Relaxed structures: V3Si on GaP(001)

The contact is strained to fit the semiconductor's face, in one or more orientations, and the learned potential PET-MAD chose the terminations. DFT then relaxed each cell, with the semiconductor's middle held.

A periodic cell with two interfaces (Ga48P54Si18V74), relaxed in r2SCAN:
194
Lattice="7.7075 0 0 0 11.5612 0 -3.4988 -3.3449 35.802" pbc="T T T"
P 0 1.927 0.681
P 3.854 1.927 0.681
P 0 5.781 0.681
P 3.854 5.781 0.681
P 0 9.634 0.681
P 3.854 9.634 0.681
Ga 1.927 1.927 2.044
Ga 5.781 1.927 2.044
Ga 1.927 5.781 2.044
Ga 5.781 5.781 2.044
Ga 1.927 9.634 2.044
Ga 5.781 9.634 2.044
P 1.927 0 3.406
P 5.781 0 3.406
P 1.927 3.854 3.406
P 5.781 3.854 3.406
P 1.927 7.708 3.406
P 5.781 7.708 3.406
Ga 0 0 4.769
Ga 3.854 0 4.769
Ga 0 3.854 4.769
Ga 3.854 3.854 4.769
Ga 0 7.707 4.769
Ga 3.854 7.707 4.769
P -0.057 1.936 6.104
P 3.82 1.935 6.087
P 0.019 5.788 6.132
P 3.868 5.804 6.137
P 0.022 9.625 6.154
P 3.854 9.627 6.206
Ga 1.884 1.98 7.412
Ga 5.71 1.982 7.464
Ga 1.944 5.824 7.502
Ga 5.805 5.8 7.494
Ga 1.905 9.64 7.598
Ga 5.829 9.647 7.551
P 1.88 0.111 8.813
P 1.919 3.895 8.813
P 5.687 3.89 8.843
P 5.776 0.073 8.87
P 1.858 7.663 9.011
P 5.902 7.685 8.966
Ga -0.052 3.435 9.999
Ga 0.064 0.695 10.205
Ga 3.756 3.241 10.17
Ga 3.914 7.535 10.173
Ga 3.647 0.706 10.259
Ga -0.016 7.447 10.656
V 5.615 -0.632 11.168
P -0.484 5.058 12.06
P 3.412 5.19 12.074
P 4.656 9.053 12.124
P 0.947 9.23 12.124
P 5.933 1.414 12.228
P 2.066 1.302 12.255
V 0.238 2.757 12.445
V 5.398 6.692 12.479
V 2.693 7.516 12.518
V 2.895 -0.914 12.559
V 5.219 3.669 12.558
V 0.085 -0.15 12.653
V 0.197 7.129 13.368
V 2.767 3.266 13.524
V 1.475 5.195 13.521
V -1.084 9.08 13.518
V 5.333 -0.567 13.635
V 4.05 1.348 13.672
V -1.16 4.706 14.314
V 4.129 5.692 14.296
V 3.982 8.566 14.323
V -1.015 1.83 14.405
V 1.545 9.547 14.377
V 1.429 0.844 14.457
Si 2.12 7.112 15.132
Si 5.988 7.148 15.123
Si -0.438 -0.595 15.231
Si 3.397 -0.582 15.25
Si 0.844 3.295 15.195
Si 4.695 3.272 15.203
V 2.746 4.751 16.008
V 0.209 5.676 15.986
V 0.184 8.569 15.999
V 5.352 9.506 16.035
V 5.322 0.88 16.073
V 2.78 1.842 16.063
V 0.203 1.364 16.832
V 5.337 5.223 16.773
V 4.052 7.136 16.84
V 2.753 9.027 16.802
V 1.472 -0.571 16.913
V -1.089 3.286 16.88
V -1.106 -1.025 17.727
V 4.057 -0.122 17.747
V 4.04 2.834 17.735
V 1.492 3.739 17.714
V 1.472 6.688 17.679
V -1.089 7.593 17.683
Si -0.443 5.224 18.523
Si 3.407 5.216 18.528
Si 0.835 9.06 18.54
Si 4.687 9.053 18.541
Si -1.726 1.359 18.569
Si 2.121 1.357 18.571
V 2.761 -1.035 19.401
V 0.207 -0.122 19.393
V 0.189 2.853 19.387
V 5.344 3.746 19.368
V 5.32 6.682 19.367
V 2.77 7.578 19.368
V 5.341 -0.582 20.221
V 2.77 3.295 20.224
V 0.2 7.148 20.2
V 4.046 1.358 20.3
V 1.47 5.216 20.275
V -1.084 9.072 20.27
V 1.471 0.896 21.094
V -1.067 1.827 21.061
V -1.097 4.738 21.052
V 4.054 5.68 21.051
V 4.035 8.607 21.06
V 1.497 9.555 21.067
Si -0.437 -0.556 21.914
Si 3.402 -0.574 21.931
Si 0.851 3.289 21.908
Si 4.712 3.312 21.885
Si -1.724 7.127 21.88
Si 2.116 7.162 21.897
V 5.397 -2.007 22.717
V 5.273 0.882 22.739
V 2.866 1.884 22.738
V 0.256 5.707 22.728
V 0.138 8.578 22.716
V 2.71 4.741 22.76
V 0.221 1.37 23.516
V 5.345 5.207 23.5
V 4.058 7.126 23.53
V 1.493 -0.592 23.634
V -1.08 3.295 23.587
V 2.784 9.056 23.565
V 3.989 -0.144 24.527
V 1.422 3.714 24.471
V 1.555 6.721 24.526
V -1.182 7.502 24.529
V -0.974 -0.963 24.56
V 4.161 2.856 24.713
P -1.699 1.291 24.941
P 2.157 1.421 24.908
P 4.81 9.137 24.94
P -0.376 5.232 24.973
P 3.457 5.19 25.008
P 0.757 8.958 24.956
V 3.615 7.514 26.011
Ga 2.55 -1.299 26.476
Ga -2.018 6.313 26.89
Ga -1.388 -1.332 26.996
Ga 1.809 5.999 26.961
Ga -2.279 2.438 27.066
Ga 2.813 2.393 27.051
P 2.496 8.222 28.14
P 2.261 0.412 28.246
P -1.654 4.392 28.24
P -1.428 8.23 28.298
P -1.652 0.568 28.38
P 2.165 4.24 28.385
Ga 0.486 8.222 29.623
Ga 0.341 0.526 29.654
Ga 4.139 0.477 29.701
Ga 0.234 4.34 29.688
Ga 4.168 4.383 29.675
Ga 4.33 8.232 29.655
P 0.355 -1.418 31.033
P 4.209 -1.418 31.033
P 0.355 2.436 31.033
P 4.209 2.436 31.033
P 0.355 6.289 31.033
P 4.209 6.289 31.033
Ga -1.572 -1.418 32.396
Ga 2.282 -1.418 32.396
Ga -1.572 2.436 32.396
Ga 2.282 2.436 32.396
Ga -1.572 6.289 32.396
Ga 2.282 6.289 32.396
P -1.572 0.509 33.758
P 2.282 0.509 33.758
P -1.572 4.363 33.758
P 2.282 4.363 33.758
P -1.572 8.216 33.758
P 2.282 8.216 33.758
Ga 0.355 0.509 35.121
Ga 4.209 0.509 35.121
Ga 0.355 4.363 35.121
Ga 4.209 4.363 35.121
Ga 0.355 8.216 35.121
Ga 4.209 8.216 35.121
